Relaxed structures from a DFT study of CCHCHC(O)CHC adsorbed on Mo(110)

They can include metastable forms and reference structures, such as a clean host or a free molecule. Learned potentials proposed many of the starting structures, and made any amorphous part.

A slab (C6H3Mo64O), relaxed in rev-vdW-DF2 with the first 32 atoms held:
74
Lattice="10.9074 0 0 -3.6358 10.2836 0 0 0 22.5" pbc="T T F"
Mo 0 0 6
Mo 2.727 0 6
Mo 5.454 0 6
Mo 8.181 0 6
Mo -0.909 2.571 6
Mo 1.818 2.571 6
Mo 4.545 2.571 6
Mo 7.272 2.571 6
Mo -1.818 5.142 6
Mo 0.909 5.142 6
Mo 3.636 5.142 6
Mo 6.363 5.142 6
Mo -2.727 7.713 6
Mo 0 7.713 6
Mo 2.727 7.713 6
Mo 5.454 7.713 6
Mo 0.909 1.285 8.226
Mo 3.636 1.285 8.226
Mo 6.363 1.285 8.226
Mo 9.089 1.285 8.226
Mo 0 3.856 8.226
Mo 2.727 3.856 8.226
Mo 5.454 3.856 8.226
Mo 8.181 3.856 8.226
Mo -0.909 6.427 8.226
Mo 1.818 6.427 8.226
Mo 4.545 6.427 8.226
Mo 7.272 6.427 8.226
Mo -1.818 8.998 8.226
Mo 0.909 8.998 8.226
Mo 3.636 8.998 8.226
Mo 6.363 8.998 8.226
Mo 0.009 0.018 10.431
Mo -0.901 2.599 10.441
Mo 3.647 5.109 10.441
Mo -1.798 5.164 10.434
Mo 1.814 10.247 10.426
Mo -0.915 10.283 10.44
Mo 1.822 2.569 10.455
Mo 4.547 2.573 10.457
Mo 7.279 2.566 10.485
Mo 0.914 5.137 10.467
Mo 6.362 5.138 10.501
Mo -0.007 7.705 10.459
Mo 2.727 7.671 10.451
Mo 5.434 7.713 10.485
Mo 8.164 7.721 10.474
Mo 4.541 10.276 10.52
Mo 0.918 1.287 12.585
Mo 3.628 1.275 12.586
Mo 8.195 3.843 12.642
Mo 0.046 3.868 12.582
Mo 2.769 3.866 12.603
Mo -0.926 6.399 12.598
Mo 1.849 6.426 12.573
Mo 7.347 6.371 12.611
Mo -1.804 8.996 12.613
Mo 0.836 8.964 12.569
Mo 6.189 1.231 12.663
Mo 9.232 1.269 12.692
Mo 5.458 3.876 12.736
Mo 4.596 6.476 12.735
Mo 3.561 8.967 12.683
Mo 6.447 8.996 12.708
C 6.877 2.811 13.935
C 4.983 8.049 14.026
O 7.018 0.155 14.249
C 8.03 2.271 14.639
C 8.158 0.81 14.653
C 5.773 8.859 14.893
C 9.318 0.03 14.953
H 8.605 2.836 15.385
H 10.112 0.538 15.507
H 6.502 8.406 15.575

A slab (C6H3Mo64O), relaxed in rev-vdW-DF2 with the first 32 atoms held:
74
Lattice="10.9074 0 0 -3.6358 10.2836 0 0 0 22.5" pbc="T T F"
Mo 0 0 6
Mo 2.727 0 6
Mo 5.454 0 6
Mo 8.181 0 6
Mo -0.909 2.571 6
Mo 1.818 2.571 6
Mo 4.545 2.571 6
Mo 7.272 2.571 6
Mo -1.818 5.142 6
Mo 0.909 5.142 6
Mo 3.636 5.142 6
Mo 6.363 5.142 6
Mo -2.727 7.713 6
Mo 0 7.713 6
Mo 2.727 7.713 6
Mo 5.454 7.713 6
Mo 0.909 1.285 8.226
Mo 3.636 1.285 8.226
Mo 6.363 1.285 8.226
Mo 9.089 1.285 8.226
Mo 0 3.856 8.226
Mo 2.727 3.856 8.226
Mo 5.454 3.856 8.226
Mo 8.181 3.856 8.226
Mo -0.909 6.427 8.226
Mo 1.818 6.427 8.226
Mo 4.545 6.427 8.226
Mo 7.272 6.427 8.226
Mo -1.818 8.998 8.226
Mo 0.909 8.998 8.226
Mo 3.636 8.998 8.226
Mo 6.363 8.998 8.226
Mo 5.446 0.041 10.445
Mo 8.174 0 10.447
Mo 9.097 5.085 10.431
Mo 3.644 5.199 10.42
Mo 7.267 10.237 10.433
Mo -0.879 2.545 10.481
Mo 1.824 2.561 10.46
Mo 4.545 2.615 10.455
Mo 7.278 2.568 10.459
Mo 0.914 5.138 10.502
Mo 6.367 5.139 10.464
Mo -0.012 7.71 10.462
Mo 2.691 7.746 10.49
Mo 5.446 7.712 10.456
Mo 8.182 7.662 10.451
Mo -0.916 10.262 10.517
Mo 6.389 1.312 12.577
Mo 9.078 1.26 12.608
Mo 8.229 3.849 12.587
Mo 5.48 3.885 12.584
Mo 2.795 4.008 12.61
Mo 4.533 6.44 12.586
Mo 7.29 6.403 12.581
Mo 3.636 9.024 12.617
Mo 6.311 8.962 12.563
Mo 0.782 1.118 12.7
Mo 3.62 1.394 12.654
Mo 0.11 3.754 12.692
Mo -0.907 6.355 12.67
Mo 1.787 6.482 12.653
Mo -1.781 8.867 12.66
Mo 1.001 9.112 12.767
C 1.896 2.529 13.812
C -0.209 7.767 13.956
O -2.002 10.2 14.293
C 2.8 0.472 14.748
C 2.788 1.907 14.767
C 0.45 8.531 14.961
C 0.296 9.94 15.105
H 3.477 2.451 15.42
H 1.208 8.063 15.602
H 4.694 0.175 15.694

A slab (C6H3Mo64O), relaxed in rev-vdW-DF2 with the first 32 atoms held:
74
Lattice="10.9074 0 0 -3.6358 10.2836 0 0 0 22.5" pbc="T T F"
Mo 0 0 6
Mo 2.727 0 6
Mo 5.454 0 6
Mo 8.181 0 6
Mo -0.909 2.571 6
Mo 1.818 2.571 6
Mo 4.545 2.571 6
Mo 7.272 2.571 6
Mo -1.818 5.142 6
Mo 0.909 5.142 6
Mo 3.636 5.142 6
Mo 6.363 5.142 6
Mo -2.727 7.713 6
Mo 0 7.713 6
Mo 2.727 7.713 6
Mo 5.454 7.713 6
Mo 0.909 1.285 8.226
Mo 3.636 1.285 8.226
Mo 6.363 1.285 8.226
Mo 9.089 1.285 8.226
Mo 0 3.856 8.226
Mo 2.727 3.856 8.226
Mo 5.454 3.856 8.226
Mo 8.181 3.856 8.226
Mo -0.909 6.427 8.226
Mo 1.818 6.427 8.226
Mo 4.545 6.427 8.226
Mo 7.272 6.427 8.226
Mo -1.818 8.998 8.226
Mo 0.909 8.998 8.226
Mo 3.636 8.998 8.226
Mo 6.363 8.998 8.226
Mo 10.9 0.008 10.447
Mo 4.518 2.546 10.43
Mo 7.247 2.549 10.442
Mo 9.975 2.564 10.44
Mo -2.69 7.728 10.426
Mo 0.049 7.739 10.428
Mo 2.768 7.714 10.441
Mo 2.726 0.015 10.456
Mo 5.462 0.001 10.461
Mo 1.792 2.588 10.473
Mo 3.639 5.149 10.489
Mo 6.375 5.135 10.492
Mo -1.809 5.152 10.514
Mo 0.905 5.163 10.482
Mo 5.473 7.698 10.474
Mo 4.548 10.271 10.451
Mo 6.361 1.223 12.579
Mo 0.892 1.295 12.605
Mo 3.639 1.303 12.589
Mo 9.074 1.284 12.6
Mo 2.782 3.807 12.614
Mo 5.413 3.828 12.624
Mo -0.858 6.589 12.633
Mo 0.936 8.983 12.559
Mo 3.647 8.961 12.602
Mo 6.388 8.982 12.59
Mo -1.822 9.085 12.568
Mo 8.198 3.652 12.746
Mo -0.007 3.833 12.702
Mo 1.812 6.357 12.742
Mo 4.55 6.398 12.728
Mo 7.309 6.54 12.699
C 6.05 5.411 13.939
C 0.465 5.496 14.029
O -2.143 6.197 14.233
C 6.586 4.349 14.738
C 9.073 4.945 14.706
C -0.398 4.68 14.828
C 7.995 4.082 15.018
H 5.909 3.725 15.342
H 8.224 3.19 15.605
H -0.05 4.007 15.62

A slab (C6H3Mo64O), relaxed in rev-vdW-DF2 with the first 32 atoms held:
74
Lattice="10.9074 0 0 -3.6358 10.2836 0 0 0 22.5" pbc="T T F"
Mo 0 0 6
Mo 2.727 0 6
Mo 5.454 0 6
Mo 8.181 0 6
Mo -0.909 2.571 6
Mo 1.818 2.571 6
Mo 4.545 2.571 6
Mo 7.272 2.571 6
Mo -1.818 5.142 6
Mo 0.909 5.142 6
Mo 3.636 5.142 6
Mo 6.363 5.142 6
Mo -2.727 7.713 6
Mo 0 7.713 6
Mo 2.727 7.713 6
Mo 5.454 7.713 6
Mo 0.909 1.285 8.226
Mo 3.636 1.285 8.226
Mo 6.363 1.285 8.226
Mo 9.089 1.285 8.226
Mo 0 3.856 8.226
Mo 2.727 3.856 8.226
Mo 5.454 3.856 8.226
Mo 8.181 3.856 8.226
Mo -0.909 6.427 8.226
Mo 1.818 6.427 8.226
Mo 4.545 6.427 8.226
Mo 7.272 6.427 8.226
Mo -1.818 8.998 8.226
Mo 0.909 8.998 8.226
Mo 3.636 8.998 8.226
Mo 6.363 8.998 8.226
Mo 8.224 0.026 10.411
Mo 4.569 2.614 10.411
Mo 0.891 5.126 10.444
Mo 8.166 7.68 10.429
Mo 5.477 0.03 10.457
Mo -0.886 2.556 10.473
Mo 1.833 2.561 10.462
Mo 7.28 2.578 10.463
Mo 9.073 5.122 10.451
Mo 3.612 5.167 10.477
Mo 6.345 5.155 10.467
Mo -0.022 7.709 10.526
Mo 2.706 7.732 10.478
Mo 5.437 7.721 10.473
Mo -3.598 10.255 10.489
Mo -0.899 10.28 10.451
Mo 0.986 1.226 12.634
Mo 6.401 1.288 12.579
Mo 9.096 1.254 12.588
Mo 3.695 1.4 12.635
Mo 0.015 3.784 12.568
Mo 8.182 3.824 12.585
Mo 2.712 3.868 12.609
Mo 5.426 3.868 12.59
Mo -0.98 6.385 12.629
Mo 7.227 6.389 12.599
Mo 3.647 9.026 12.63
Mo 6.342 8.963 12.611
Mo 1.79 6.344 12.713
Mo 4.521 6.413 12.662
Mo 0.806 9.132 12.735
Mo -1.943 8.822 12.8
C 2.77 0.071 13.88
C 2.39 8.052 13.905
O 0.267 6.417 14.329
C 0.128 7.726 14.723
C 1.349 8.461 14.812
C -1.489 9.614 14.932
C -1.201 8.219 15.06
H 1.436 9.302 15.506
H -2.273 10.057 15.557
H -1.849 7.577 15.663

A slab (C6H3Mo64O), relaxed in rev-vdW-DF2 with the first 32 atoms held:
74
Lattice="10.9074 0 0 -3.6358 10.2836 0 0 0 22.5" pbc="T T F"
Mo 0 0 6
Mo 2.727 0 6
Mo 5.454 0 6
Mo 8.181 0 6
Mo -0.909 2.571 6
Mo 1.818 2.571 6
Mo 4.545 2.571 6
Mo 7.272 2.571 6
Mo -1.818 5.142 6
Mo 0.909 5.142 6
Mo 3.636 5.142 6
Mo 6.363 5.142 6
Mo -2.727 7.713 6
Mo 0 7.713 6
Mo 2.727 7.713 6
Mo 5.454 7.713 6
Mo 0.909 1.285 8.226
Mo 3.636 1.285 8.226
Mo 6.363 1.285 8.226
Mo 9.089 1.285 8.226
Mo 0 3.856 8.226
Mo 2.727 3.856 8.226
Mo 5.454 3.856 8.226
Mo 8.181 3.856 8.226
Mo -0.909 6.427 8.226
Mo 1.818 6.427 8.226
Mo 4.545 6.427 8.226
Mo 7.272 6.427 8.226
Mo -1.818 8.998 8.226
Mo 0.909 8.998 8.226
Mo 3.636 8.998 8.226
Mo 6.363 8.998 8.226
Mo 4.532 2.544 10.446
Mo 1.808 2.552 10.444
Mo 7.275 2.561 10.43
Mo -1.8 5.181 10.426
Mo 1.802 10.246 10.409
Mo 8.175 0.002 10.477
Mo 10.89 0.015 10.489
Mo 9.989 2.581 10.474
Mo 0.935 5.132 10.477
Mo 3.642 5.144 10.487
Mo 6.38 5.161 10.497
Mo -2.716 7.732 10.45
Mo 0.002 7.714 10.454
Mo 2.751 7.707 10.471
Mo 5.487 7.71 10.474
Mo -0.913 10.282 10.465
Mo 3.63 1.244 12.572
Mo 6.367 1.228 12.649
Mo 0.896 1.326 12.597
Mo 5.492 3.692 12.596
Mo 0.02 3.865 12.59
Mo 8.284 3.899 12.615
Mo -0.923 6.448 12.594
Mo -1.829 8.971 12.596
Mo 0.907 9.028 12.598
Mo 3.654 8.996 12.598
Mo 6.359 9.027 12.59
Mo 9.053 1.325 12.71
Mo 2.818 3.884 12.706
Mo 7.287 6.401 12.72
Mo 1.757 6.499 12.679
Mo 4.554 6.471 12.722
C 7.178 2.61 13.937
C 3.053 5.63 13.992
O 5.912 5.959 14.353
C 7.157 3.86 14.651
C 5.861 4.609 14.651
C 3.32 4.579 14.893
C 4.636 3.98 14.976
H 7.919 4.144 15.393
H 4.725 3.006 15.466
H 2.564 4.228 15.606
